Relaxed structures: I-42m Cu2ZnGeSe4(001) on Pmc21 AlInN2(010) [wurtzite (10-10)]

3 cells of Cu2ZnGeSe4(001) on 5 of AlInN2(010), with [010] along [001]; the film is strained by −1.5% and −3.5% in the plane and +3.1% along its normal. The learned potential PET-MAD placed the film on the substrate, for up to three pairs of terminations. DFT then relaxed up to 6 Å on each side of the interface, with the rest of the substrate held and the rest of the film rigid, and the same atoms of each slab alone.

The interface (40 Al, 24 Cu, 12 Ge, 40 In, 80 N, 48 Se and 12 Zn atoms), relaxed in r2SCAN+rVV10:
256
Lattice="0 5.3682 0 -16.4402 0 0 0 0 57.6" pbc="T T F"
N -13.153 3.134 6.785
N -9.864 3.134 6.785
N -6.577 3.134 6.785
N -3.288 3.134 6.785
N 0 3.134 6.785
In -13.154 5.17 6.943
In -9.866 5.17 6.943
In -6.578 5.17 6.943
In -3.29 5.17 6.943
In -0.002 5.17 6.943
Al -14.796 2.661 7.568
Al -11.508 2.661 7.568
Al -8.22 2.661 7.568
Al -4.932 2.661 7.568
Al -1.644 2.661 7.568
N -14.798 0.783 7.807
N -11.51 0.783 7.807
N -8.222 0.783 7.807
N -4.934 0.783 7.807
N -1.646 0.783 7.807
N -14.797 3.475 9.333
N -11.509 3.475 9.333
N -8.221 3.475 9.333
N -4.933 3.475 9.333
N -1.645 3.475 9.333
Al -14.796 5.346 9.548
Al -11.508 5.346 9.548
Al -8.22 5.346 9.548
Al -4.932 5.346 9.548
Al -1.644 5.346 9.548
N -13.153 0.509 10.363
N -9.865 0.509 10.363
N -6.577 0.509 10.363
N -3.289 0.509 10.363
N -0.001 0.509 10.363
In -13.153 2.694 10.427
In -9.865 2.694 10.427
In -6.577 2.694 10.427
In -3.289 2.694 10.427
In -0.001 2.694 10.427
N -13.152 3.183 12.537
N -9.864 3.183 12.537
N -6.576 3.183 12.537
N -3.288 3.183 12.537
N 0 3.183 12.537
In -13.152 5.364 12.458
In -9.864 5.364 12.458
In -6.576 5.364 12.458
In -3.288 5.364 12.458
In 0 5.364 12.458
Al -14.796 2.673 13.401
Al -11.508 2.673 13.401
Al -8.22 2.673 13.401
Al -4.932 2.673 13.401
Al -1.644 2.673 13.401
N -14.796 0.796 13.554
N -11.508 0.796 13.554
N -8.22 0.796 13.554
N -4.932 0.796 13.554
N -1.644 0.796 13.554
N -14.796 3.481 15.097
N -11.508 3.481 15.097
N -8.22 3.481 15.097
N -4.932 3.481 15.097
N -1.644 3.481 15.097
Al -14.796 5.357 15.25
Al -11.508 5.357 15.25
Al -8.22 5.357 15.25
Al -4.932 5.357 15.25
Al -1.644 5.357 15.25
N -13.152 0.499 16.113
N -9.864 0.499 16.113
N -6.576 0.499 16.113
N -3.288 0.499 16.113
N 0 0.499 16.113
In -13.152 2.68 16.193
In -9.864 2.68 16.193
In -6.576 2.68 16.193
In -3.288 2.68 16.193
In 0 2.68 16.193
In -13.152 5.364 18.22
In -9.864 5.364 18.22
In -6.576 5.364 18.22
In -3.288 5.364 18.22
In 0 5.364 18.22
N -13.152 3.183 18.3
N -9.864 3.183 18.3
N -6.576 3.183 18.3
N -3.288 3.183 18.3
N 0 3.183 18.3
Al -14.796 2.673 19.163
Al -11.508 2.673 19.163
Al -8.22 2.673 19.163
Al -4.932 2.673 19.163
Al -1.644 2.673 19.163
N -14.796 0.796 19.316
N -11.508 0.796 19.316
N -8.22 0.796 19.316
N -4.932 0.796 19.316
N -1.644 0.796 19.316
N -14.796 3.481 20.859
N -11.508 3.481 20.859
N -8.22 3.481 20.859
N -4.932 3.481 20.859
N -1.644 3.481 20.859
Al -14.796 5.357 21.012
Al -11.508 5.357 21.012
Al -8.22 5.357 21.012
Al -4.932 5.357 21.012
Al -1.644 5.357 21.012
N -13.152 0.499 21.875
N -9.864 0.499 21.875
N -6.576 0.499 21.875
N -3.288 0.499 21.875
N 0 0.499 21.875
In -13.152 2.68 21.955
In -9.864 2.68 21.955
In -6.576 2.68 21.955
In -3.288 2.68 21.955
In 0 2.68 21.955
In -6.588 0.001 23.982
In -16.43 5.363 23.979
In -13.159 5.358 23.983
In -9.86 5.364 23.973
In -3.289 5.366 23.976
N -16.431 3.184 24.069
N -13.159 3.179 24.065
N -9.863 3.187 24.057
N -6.586 3.191 24.065
N -3.28 3.186 24.063
Al -14.794 2.656 24.929
Al -11.505 2.654 24.903
Al -8.229 2.669 24.923
Al -4.936 2.664 24.896
Al -1.634 2.659 24.914
N -11.509 0.783 25.035
N -4.937 0.795 25.033
N -1.636 0.785 25.041
N -14.797 0.783 25.082
N -8.229 0.796 25.058
N -11.49 3.459 26.608
N -4.928 3.484 26.609
N -1.638 3.471 26.646
N -14.796 3.469 26.659
N -8.245 3.495 26.653
Al -8.262 0.024 26.797
Al -4.915 0.006 26.765
Al -14.796 5.36 26.806
Al -11.463 5.355 26.754
Al -1.677 5.366 26.765
N -6.576 0.562 27.53
N -13.13 0.481 27.558
N -9.878 0.507 27.612
N -3.3 0.483 27.55
N -0.008 0.526 27.581
In -3.3 2.569 27.615
In -13.129 2.646 27.697
In -9.875 2.595 27.7
In 0.001 2.649 27.706
In -6.574 2.689 27.671
Cu -12.554 5.092 29.225
Cu -0.75 0.373 29.35
Cu -6.552 5.187 29.273
Se -2.574 1.427 30.347
Se -10.898 3.877 30.278
Se -8.119 1.387 30.38
Se -5.297 3.693 30.409
Se -16.294 3.829 30.38
Se -13.626 1.493 30.478
Zn -9.503 5.316 31.745
Zn -14.959 5.33 31.836
Zn -3.984 5.335 31.754
Ge -6.78 2.572 31.925
Ge -1.263 2.628 31.911
Ge -12.191 2.652 31.92
Se -10.84 1.289 33.322
Se -5.368 1.263 33.331
Se -13.543 4.016 33.349
Se -8.116 3.996 33.306
Se -2.61 4.011 33.318
Se -16.341 1.293 33.361
Cu -9.465 2.641 34.714
Cu -3.987 2.643 34.698
Cu -14.936 2.652 34.705
Cu -6.748 5.305 34.732
Cu -12.192 5.346 34.753
Cu -1.259 5.319 34.751
Se -13.602 1.279 36.119
Se -8.122 1.279 36.119
Se -2.642 1.279 36.119
Se -16.294 4.006 36.119
Se -10.814 4.006 36.119
Se -5.334 4.006 36.119
Zn -12.21 2.645 37.586
Zn -6.73 2.645 37.586
Zn -1.25 2.645 37.586
Ge -14.948 5.328 37.595
Ge -9.468 5.328 37.595
Ge -3.988 5.328 37.595
Se -16.3 1.283 39.063
Se -10.82 1.283 39.063
Se -5.34 1.283 39.063
Se -13.599 4.003 39.067
Se -8.119 4.003 39.067
Se -2.639 4.003 39.067
Cu -14.95 2.641 40.465
Cu -9.47 2.641 40.465
Cu -3.99 2.641 40.465
Cu -12.208 5.328 40.462
Cu -6.728 5.328 40.462
Cu -1.248 5.328 40.462
Se -13.554 1.322 41.861
Se -8.074 1.322 41.861
Se -2.594 1.322 41.861
Se -16.342 3.963 41.861
Se -10.862 3.963 41.861
Se -5.382 3.963 41.861
Ge -12.208 2.644 43.337
Ge -6.728 2.644 43.337
Ge -1.248 2.644 43.337
Zn -14.95 5.329 43.328
Zn -9.47 5.329 43.328
Zn -3.99 5.329 43.328
Se -16.34 1.318 44.809
Se -10.86 1.318 44.809
Se -5.379 1.318 44.809
Se -13.56 3.967 44.805
Se -8.08 3.967 44.805
Se -2.6 3.967 44.805
Cu -14.948 2.644 46.204
Cu -9.468 2.644 46.204
Cu -3.987 2.644 46.204
Cu -12.21 5.325 46.207
Cu -6.73 5.325 46.207
Cu -1.25 5.325 46.207
Se -13.6 1.299 47.598
Se -8.12 1.299 47.598
Se -2.64 1.299 47.598
Se -16.295 3.988 47.595
Se -10.815 3.988 47.595
Se -5.335 3.988 47.595
Zn -12.211 2.647 49.129
Zn -6.731 2.647 49.129
Zn -1.251 2.647 49.129
Ge -14.949 5.33 49.056
Ge -9.469 5.33 49.056
Ge -3.989 5.33 49.056
Se -10.969 1.063 50.561
Se -5.489 1.063 50.561
Se -0.008 1.063 50.561
Se -13.441 4.24 50.563
Se -7.961 4.24 50.563
Se -2.481 4.24 50.563
Cu -14.95 2.656 50.814
Cu -9.47 2.656 50.814
Cu -3.99 2.656 50.814

The strained slab of I-42m Cu2ZnGeSe4(001) alone (24 Cu, 12 Ge, 48 Se and 12 Zn atoms), relaxed in r2SCAN+rVV10:
96
Lattice="0 5.3682 0 -16.4402 0 0 0 0 34.56" pbc="T T F"
Cu -12.218 5.32 6.934
Cu -6.737 5.32 6.934
Cu -1.257 5.321 6.934
Se -13.724 1.544 7.173
Se -8.243 1.545 7.173
Se -2.764 1.545 7.172
Se -16.188 3.73 7.172
Se -10.707 3.73 7.172
Se -5.226 3.73 7.173
Zn -14.955 5.32 8.618
Zn -9.474 5.32 8.617
Zn -3.994 5.321 8.618
Ge -12.214 2.636 8.696
Ge -6.734 2.636 8.696
Ge -1.254 2.636 8.696
Se -16.349 1.288 10.153
Se -10.869 1.288 10.153
Se -5.389 1.288 10.153
Se -13.559 3.983 10.153
Se -8.079 3.983 10.153
Se -2.599 3.983 10.153
Cu -14.952 2.634 11.524
Cu -9.472 2.633 11.524
Cu -3.992 2.633 11.524
Cu -12.212 5.317 11.563
Cu -6.732 5.317 11.563
Cu -1.252 5.317 11.563
Se -13.607 1.268 12.94
Se -8.127 1.268 12.94
Se -2.647 1.268 12.94
Se -16.299 3.995 12.94
Se -10.819 3.995 12.94
Se -5.339 3.995 12.94
Zn -12.215 2.634 14.408
Zn -6.735 2.634 14.408
Zn -1.255 2.634 14.408
Ge -14.954 5.317 14.416
Ge -9.474 5.317 14.416
Ge -3.994 5.317 14.416
Se -16.305 1.272 15.884
Se -10.825 1.272 15.884
Se -5.345 1.272 15.884
Se -13.605 3.992 15.888
Se -8.125 3.992 15.888
Se -2.645 3.992 15.888
Cu -14.955 2.63 17.287
Cu -9.476 2.63 17.287
Cu -3.995 2.63 17.287
Cu -12.213 5.317 17.283
Cu -6.733 5.317 17.283
Cu -1.253 5.317 17.283
Se -13.559 1.311 18.683
Se -8.079 1.311 18.683
Se -2.599 1.311 18.683
Se -16.348 3.953 18.682
Se -10.867 3.953 18.682
Se -5.387 3.953 18.682
Zn -14.955 5.318 20.15
Zn -9.475 5.318 20.15
Zn -3.995 5.318 20.15
Ge -12.214 2.633 20.159
Ge -6.734 2.633 20.159
Ge -1.254 2.633 20.159
Se -16.345 1.308 21.63
Se -10.865 1.308 21.63
Se -5.385 1.308 21.63
Se -13.565 3.957 21.627
Se -8.085 3.957 21.627
Se -2.605 3.957 21.627
Cu -14.953 2.633 23.026
Cu -9.473 2.633 23.026
Cu -3.993 2.633 23.026
Cu -12.215 5.314 23.029
Cu -6.735 5.314 23.029
Cu -1.255 5.314 23.029
Se -13.605 1.288 24.419
Se -8.125 1.288 24.419
Se -2.645 1.288 24.419
Se -16.3 3.978 24.417
Se -10.82 3.978 24.417
Se -5.34 3.978 24.417
Ge -14.954 5.319 25.877
Ge -9.474 5.319 25.877
Ge -3.994 5.319 25.877
Zn -12.216 2.636 25.951
Zn -6.736 2.636 25.951
Zn -1.256 2.636 25.951
Se -10.974 1.053 27.383
Se -5.494 1.053 27.383
Se -0.014 1.053 27.383
Se -13.446 4.229 27.384
Se -7.966 4.229 27.384
Se -2.486 4.229 27.384
Cu -14.955 2.645 27.636
Cu -9.476 2.645 27.636
Cu -3.995 2.645 27.636
